Relaxed structures: Pm-3m YMg(100) on R-3m B6O(10-11)

5 cells of YMg(100) on 3 of B6O(10-11), with [011] along [1-210]; the film is strained by −0.1% and −2.5% in the plane and +1.8% along its normal. The learned potential PET-MAD placed the film on the substrate, for up to three pairs of terminations. DFT then relaxed up to 6 Å on each side of the interface, with the rest of the substrate held and the rest of the film rigid, and the same atoms of each slab alone.

The interface (144 B, 20 Mg, 24 O and 20 Y atoms), relaxed in r2SCAN+rVV10:
208
Lattice="-2.8132 4.5773 0 -9.7649 -9.1546 0 0 0 44.8" pbc="T T F"
O -11.926 -4.178 6.65
O -6.795 -4.178 6.65
O -4.478 0.4 6.65
B -9.835 -6.045 6.962
B -8.886 -2.31 6.955
B -3.755 -2.31 6.955
B -7.518 -1.468 6.962
B -2.387 -1.468 6.962
B -1.438 2.268 6.955
B -9.738 -7.734 7.368
B -11.298 -5.198 7.367
B -6.167 -5.198 7.367
B -7.421 -3.157 7.368
B -3.85 -0.62 7.367
B -5.104 1.421 7.368
B -7.118 -6.476 8.265
B -8.778 -6.448 8.254
B -9.718 -4.92 8.254
B -8.993 -3.427 8.265
B -3.862 -3.427 8.265
B -6.461 -1.87 8.254
B -4.801 -1.899 8.265
B -7.401 -0.343 8.254
B -2.271 -0.343 8.254
B -1.545 1.151 8.265
B -4.144 2.707 8.254
B -2.483 2.679 8.265
B -9.788 -7.677 9.139
B -11.271 -5.266 9.139
B -6.14 -5.266 9.139
B -7.471 -3.1 9.139
B -3.823 -0.689 9.139
B -5.154 1.477 9.139
B -9.775 -6.008 9.659
B -8.978 -2.364 9.695
B -3.848 -2.364 9.695
B -7.457 -1.43 9.659
B -2.327 -1.43 9.659
B -1.53 2.213 9.695
O -11.898 -4.16 9.906
O -6.768 -4.16 9.906
O -4.45 0.417 9.906
O -9.133 -5.613 10.948
O -6.816 -1.036 10.948
O -1.685 -1.036 10.948
B -9.72 -2.821 11.142
B -4.589 -2.82 11.142
B -2.272 1.757 11.142
B -11.259 -3.767 11.183
B -6.129 -3.767 11.183
B -3.811 0.811 11.183
B -8.424 -6.673 11.716
B -9.759 -4.502 11.716
B -6.107 -2.096 11.716
B -7.441 0.076 11.716
B -2.311 0.076 11.716
B -3.79 2.481 11.716
B -9.417 -7.896 12.602
B -6.906 -6.353 12.583
B -11.298 -4.835 12.602
B -6.168 -4.835 12.602
B -8.787 -3.292 12.583
B -7.1 -3.319 12.602
B -3.657 -3.292 12.583
B -4.589 -1.776 12.583
B -3.85 -0.258 12.602
B -4.783 1.258 12.602
B -1.34 1.285 12.583
B -2.272 2.802 12.583
B -8.446 -6.687 13.47
B -9.781 -4.515 13.47
B -6.129 -2.11 13.47
B -7.463 0.062 13.47
B -2.333 0.062 13.47
B -3.811 2.468 13.47
B -11.298 -3.791 14.044
B -6.168 -3.791 14.044
B -9.759 -2.844 14.002
B -4.628 -2.845 14.002
B -3.85 0.787 14.044
B -2.311 1.733 14.002
O -9.071 -5.575 14.238
O -6.754 -0.998 14.238
O -1.624 -0.998 14.238
O -9.133 -2.46 15.298
O -4.003 -2.46 15.298
O -1.685 2.117 15.298
B -8.446 -5.191 15.533
B -12.037 -4.245 15.492
B -6.906 -4.245 15.492
B -6.129 -0.613 15.533
B -0.998 -0.613 15.533
B -4.589 0.333 15.492
B -6.946 -5.926 16.066
B -8.424 -3.52 16.066
B -4.628 -1.348 16.066
B -6.107 1.057 16.066
B -0.976 1.057 16.066
B -2.311 3.229 16.066
B -9.224 -7.777 16.933
B -11.105 -4.716 16.933
B -5.974 -4.716 16.933
B -6.906 -3.2 16.933
B -3.657 -0.139 16.933
B -4.589 1.377 16.933
B -8.485 -6.26 16.953
B -9.417 -4.743 16.953
B -6.168 -1.682 16.953
B -7.1 -0.166 16.953
B -1.969 -0.166 16.953
B -3.85 2.895 16.953
B -6.967 -5.939 17.82
B -8.446 -3.534 17.82
B -4.65 -1.362 17.82
B -6.129 1.044 17.82
B -0.998 1.044 17.82
B -2.333 3.215 17.82
B -8.485 -5.215 18.394
B -12.076 -4.269 18.352
B -6.946 -4.269 18.352
B -6.168 -0.637 18.394
B -1.037 -0.637 18.394
B -4.628 0.309 18.352
O -9.071 -2.422 18.588
O -3.941 -2.422 18.588
O -1.624 2.155 18.588
O -11.445 -3.881 19.642
O -6.321 -3.874 19.649
O -3.998 0.687 19.648
B -9.227 -5.668 19.838
B -1.777 -1.093 19.843
B -10.764 -6.62 19.876
B -8.447 -2.034 19.878
B -3.325 -2.043 19.887
B -6.901 -1.086 19.854
B -9.266 -7.354 20.402
B -10.745 -4.948 20.404
B -5.616 -4.939 20.405
B -6.948 -2.77 20.427
B -3.299 -0.372 20.43
B -4.631 1.798 20.399
B -6.618 -6.159 21.282
B -8.291 -6.133 21.272
B -9.229 -4.626 21.294
B -8.51 -3.098 21.299
B -3.356 -3.112 21.297
B -4.28 -1.606 21.339
B -5.991 -1.549 21.334
B -1.759 -0.062 21.303
B -6.916 -0.043 21.298
B -1.037 1.47 21.307
B -3.65 3.001 21.273
B -1.972 2.973 21.288
B -9.255 -7.343 22.144
B -10.779 -4.969 22.143
B -5.64 -4.921 22.148
B -4.62 1.762 22.133
B -6.995 -2.775 22.182
B -3.285 -0.383 22.188
B -10.779 -6.583 22.734
B -9.219 -5.723 22.73
B -8.507 -2.072 22.733
B -3.273 -2.066 22.745
B -1.764 -1.118 22.732
B -7.012 -1.076 22.755
O -11.438 -3.875 22.922
O -6.253 -3.807 22.95
O -3.978 0.681 22.927
Y -5.249 -1.861 24.285
Y -0.761 0.699 24.315
Y -9.646 -3.965 24.381
Y -6.103 -5.241 24.73
Y -4.499 1.902 24.714
Mg -2.018 3.266 26.52
Mg -8.48 -6.629 26.573
Mg -7.459 -2.98 26.717
Mg -3.058 -0.358 26.681
Mg -6.652 0.54 26.723
Y -9.752 -4.384 28.496
Y -0.768 1.004 28.484
Y -6.14 -5.361 28.57
Y -5.227 -1.702 28.563
Y -4.368 1.989 28.554
Mg -8.313 -6.726 30.427
Mg -7.486 -3.064 30.427
Mg -3.017 -0.318 30.427
Mg -6.658 0.598 30.427
Mg -2.189 3.344 30.427
Y -6.079 -5.353 32.362
Y -9.72 -4.437 32.362
Y -5.251 -1.691 32.362
Y -0.783 1.056 32.362
Y -4.424 1.971 32.362
Mg -8.312 -6.727 34.27
Mg -7.484 -3.065 34.27
Mg -3.015 -0.318 34.27
Mg -6.656 0.597 34.27
Mg -2.187 3.343 34.27
Y -6.079 -5.354 36.212
Y -9.72 -4.438 36.212
Y -5.252 -1.692 36.212
Y -0.783 1.054 36.212
Y -4.424 1.97 36.212
Mg -8.312 -6.728 38.192
Mg -7.484 -3.066 38.192
Mg -3.016 -0.32 38.192
Mg -6.657 0.595 38.192
Mg -2.188 3.342 38.192

The strained slab of Pm-3m YMg(100) alone (20 Mg and 20 Y atoms), relaxed in r2SCAN+rVV10:
40
Lattice="-2.8132 4.5773 0 -9.7649 -9.1546 0 0 0 26.88" pbc="T T F"
Y -6.107 -5.35 6.734
Y -9.747 -4.434 6.734
Y -5.279 -1.688 6.734
Y -0.811 1.06 6.734
Y -4.452 1.975 6.734
Mg -8.341 -6.723 8.571
Mg -7.513 -3.061 8.572
Mg -3.045 -0.315 8.57
Mg -6.686 0.601 8.571
Mg -2.218 3.348 8.57
Y -6.107 -5.35 10.476
Y -9.748 -4.435 10.476
Y -5.279 -1.687 10.477
Y -0.811 1.059 10.476
Y -4.451 1.974 10.476
Mg -8.341 -6.723 12.415
Mg -7.513 -3.061 12.415
Mg -3.045 -0.315 12.415
Mg -6.686 0.601 12.415
Mg -2.217 3.347 12.415
Y -6.107 -5.35 14.35
Y -9.748 -4.434 14.35
Y -5.279 -1.688 14.35
Y -0.81 1.058 14.35
Y -4.451 1.974 14.35
Mg -8.339 -6.724 16.258
Mg -7.511 -3.062 16.258
Mg -3.043 -0.316 16.258
Mg -6.684 0.6 16.258
Mg -2.215 3.346 16.258
Y -6.107 -5.351 18.199
Y -9.748 -4.436 18.199
Y -5.279 -1.689 18.199
Y -0.811 1.057 18.199
Y -4.452 1.972 18.199
Mg -8.34 -6.726 20.179
Mg -7.512 -3.064 20.179
Mg -3.043 -0.317 20.179
Mg -6.684 0.598 20.179
Mg -2.216 3.345 20.179

The interface (144 B, 20 Mg, 24 O and 20 Y atoms), relaxed in r2SCAN+rVV10:
208
Lattice="-2.8132 4.5773 0 -9.7649 -9.1546 0 0 0 44.8" pbc="T T F"
O -11.926 -4.178 7.151
O -6.795 -4.178 7.151
O -4.478 0.4 7.151
B -9.835 -6.045 7.463
B -8.886 -2.31 7.456
B -3.755 -2.31 7.456
B -7.518 -1.468 7.463
B -2.387 -1.468 7.463
B -1.438 2.268 7.456
B -9.738 -7.734 7.87
B -11.298 -5.198 7.869
B -6.167 -5.198 7.869
B -7.421 -3.157 7.87
B -3.85 -0.62 7.869
B -5.104 1.421 7.87
B -7.118 -6.476 8.767
B -8.778 -6.448 8.755
B -9.718 -4.92 8.755
B -8.993 -3.427 8.766
B -3.862 -3.427 8.766
B -6.461 -1.87 8.755
B -4.801 -1.899 8.767
B -7.401 -0.343 8.755
B -2.271 -0.343 8.755
B -1.545 1.151 8.766
B -4.144 2.707 8.755
B -2.483 2.679 8.767
B -9.788 -7.677 9.64
B -11.271 -5.266 9.641
B -6.14 -5.266 9.641
B -7.471 -3.1 9.64
B -3.823 -0.689 9.641
B -5.154 1.477 9.64
B -9.775 -6.008 10.16
B -8.978 -2.364 10.196
B -3.848 -2.364 10.196
B -7.457 -1.43 10.16
B -2.327 -1.43 10.16
B -1.53 2.213 10.196
O -11.898 -4.16 10.408
O -6.768 -4.16 10.408
O -4.45 0.417 10.408
O -9.133 -5.613 11.449
O -6.816 -1.036 11.449
O -1.685 -1.036 11.449
B -9.72 -2.821 11.643
B -4.589 -2.82 11.643
B -2.272 1.757 11.643
B -11.259 -3.767 11.685
B -6.129 -3.767 11.685
B -3.811 0.811 11.685
B -8.424 -6.673 12.217
B -9.759 -4.502 12.217
B -6.107 -2.096 12.217
B -7.441 0.076 12.217
B -2.311 0.076 12.217
B -3.79 2.481 12.217
B -9.417 -7.896 13.104
B -6.906 -6.353 13.085
B -11.298 -4.835 13.104
B -6.168 -4.835 13.104
B -8.787 -3.292 13.085
B -7.1 -3.319 13.104
B -3.657 -3.292 13.085
B -4.589 -1.776 13.085
B -3.85 -0.258 13.104
B -4.783 1.258 13.104
B -1.34 1.285 13.085
B -2.272 2.802 13.085
B -8.446 -6.687 13.971
B -9.781 -4.515 13.971
B -6.129 -2.11 13.971
B -7.463 0.062 13.971
B -2.333 0.062 13.971
B -3.811 2.468 13.971
B -11.298 -3.791 14.545
B -6.168 -3.791 14.545
B -9.759 -2.844 14.503
B -4.628 -2.845 14.503
B -3.85 0.787 14.545
B -2.311 1.733 14.503
O -9.071 -5.575 14.739
O -6.754 -0.998 14.739
O -1.624 -0.998 14.739
O -9.133 -2.46 15.799
O -4.003 -2.46 15.799
O -1.685 2.117 15.799
B -8.446 -5.191 16.035
B -12.037 -4.245 15.993
B -6.906 -4.245 15.993
B -6.129 -0.613 16.035
B -0.998 -0.613 16.035
B -4.589 0.333 15.993
B -6.946 -5.926 16.567
B -8.424 -3.52 16.567
B -4.628 -1.348 16.567
B -6.107 1.057 16.567
B -0.976 1.057 16.567
B -2.311 3.229 16.567
B -9.224 -7.777 17.435
B -11.105 -4.716 17.435
B -5.974 -4.716 17.435
B -6.906 -3.2 17.435
B -3.657 -0.139 17.435
B -4.589 1.377 17.435
B -8.485 -6.26 17.454
B -9.417 -4.743 17.454
B -6.168 -1.682 17.454
B -7.1 -0.166 17.454
B -1.969 -0.166 17.454
B -3.85 2.895 17.454
B -6.967 -5.939 18.321
B -8.446 -3.534 18.321
B -4.65 -1.362 18.321
B -6.129 1.044 18.321
B -0.998 1.044 18.321
B -2.333 3.215 18.321
B -8.485 -5.215 18.895
B -12.076 -4.269 18.854
B -6.946 -4.269 18.854
B -6.168 -0.637 18.895
B -1.037 -0.637 18.895
B -4.628 0.309 18.854
O -9.071 -2.422 19.089
O -3.941 -2.422 19.089
O -1.624 2.155 19.089
O -11.443 -3.882 20.141
O -6.327 -3.874 20.156
O -4.008 0.703 20.155
B -9.219 -5.674 20.331
B -1.781 -1.088 20.35
B -10.762 -6.62 20.367
B -8.452 -2.033 20.385
B -3.325 -2.034 20.388
B -6.91 -1.083 20.351
B -9.265 -7.35 20.902
B -10.736 -4.955 20.884
B -5.624 -4.941 20.912
B -6.958 -2.767 20.929
B -3.299 -0.36 20.911
B -4.638 1.811 20.928
B -6.615 -6.173 21.801
B -8.295 -6.141 21.783
B -9.21 -4.633 21.775
B -8.5 -3.096 21.817
B -3.366 -3.092 21.816
B -5.989 -1.552 21.809
B -4.295 -1.575 21.81
B -6.925 -0.036 21.803
B -1.774 -0.043 21.793
B -1.042 1.471 21.788
B -3.666 3.026 21.809
B -1.973 2.967 21.78
B -10.741 -4.979 22.599
B -9.278 -7.358 22.651
B -5.677 -4.954 22.654
B -6.984 -2.781 22.694
B -3.284 -0.333 22.654
B -4.633 1.816 22.695
B -10.801 -6.645 23.228
B -9.222 -5.676 23.231
O -11.408 -3.893 23.346
B -8.446 -1.992 23.281
B -3.331 -2.032 23.269
B -6.948 -1.1 23.267
B -1.858 -1.096 23.284
O -6.368 -3.898 23.437
O -3.912 0.762 23.437
Mg -9.7 -3.505 24.395
Mg -2.76 3.921 24.415
Mg -4.706 -3.574 24.464
Mg -4.961 -0.574 24.461
Mg -9.791 -6.533 25.286
Y -2.342 1.028 25.632
Y -7.33 -5.19 25.654
Y -2.702 -2.205 25.983
Y -7.093 -1.758 25.97
Y -11.179 -4.204 26.974
Mg -5.202 -3.776 27.858
Mg -4.553 -0.212 27.856
Mg -8.79 -2.933 28.205
Mg -3.65 3.374 28.179
Mg -9.78 -6.535 28.309
Y -7.501 -5.223 30.098
Y -11.142 -4.308 30.098
Y -3.032 -2.477 30.098
Y -6.673 -1.561 30.098
Y -2.205 1.185 30.098
Mg -9.735 -6.596 32.032
Mg -5.266 -3.85 32.032
Mg -8.907 -2.934 32.032
Mg -4.439 -0.188 32.032
Mg -3.611 3.474 32.032
Y -7.504 -5.221 33.955
Y -11.145 -4.306 33.955
Y -3.035 -2.475 33.955
Y -6.676 -1.559 33.955
Y -2.208 1.187 33.955
Mg -9.735 -6.594 35.884
Mg -5.266 -3.848 35.884
Mg -8.907 -2.932 35.884
Mg -4.439 -0.186 35.884
Mg -3.611 3.476 35.884
Y -7.501 -5.222 37.749
Y -11.142 -4.307 37.749
Y -3.033 -2.476 37.749
Y -6.673 -1.561 37.749
Y -2.205 1.186 37.749

The strained slab of Pm-3m YMg(100) alone (20 Mg and 20 Y atoms), relaxed in r2SCAN+rVV10:
40
Lattice="-2.8132 4.5773 0 -9.7649 -9.1546 0 0 0 26.88" pbc="T T F"
Mg -8.842 -3.059 6.647
Mg -9.677 -6.73 6.654
Mg -5.198 -3.978 6.653
Mg -4.368 -0.315 6.651
Mg -3.54 3.348 6.656
Y -7.433 -5.351 8.678
Y -11.074 -4.434 8.682
Y -2.965 -2.605 8.682
Y -6.608 -1.689 8.678
Y -2.138 1.058 8.686
Mg -9.666 -6.723 10.618
Mg -5.2 -3.977 10.616
Mg -8.839 -3.062 10.617
Mg -4.373 -0.317 10.617
Mg -3.544 3.347 10.618
Y -7.434 -5.351 12.53
Y -11.075 -4.435 12.53
Y -2.965 -2.604 12.53
Y -6.606 -1.689 12.53
Y -2.137 1.058 12.53
Mg -9.668 -6.724 14.465
Mg -5.199 -3.977 14.465
Mg -8.84 -3.062 14.465
Mg -4.372 -0.315 14.465
Mg -3.544 3.346 14.465
Y -7.437 -5.348 16.387
Y -11.078 -4.433 16.387
Y -2.968 -2.602 16.387
Y -6.609 -1.687 16.387
Y -2.141 1.06 16.387
Mg -9.668 -6.722 18.316
Mg -5.199 -3.975 18.316
Mg -8.84 -3.06 18.316
Mg -4.371 -0.313 18.316
Mg -3.544 3.348 18.316
Y -7.434 -5.35 20.181
Y -11.075 -4.434 20.181
Y -2.965 -2.603 20.181
Y -6.606 -1.688 20.181
Y -2.138 1.058 20.181
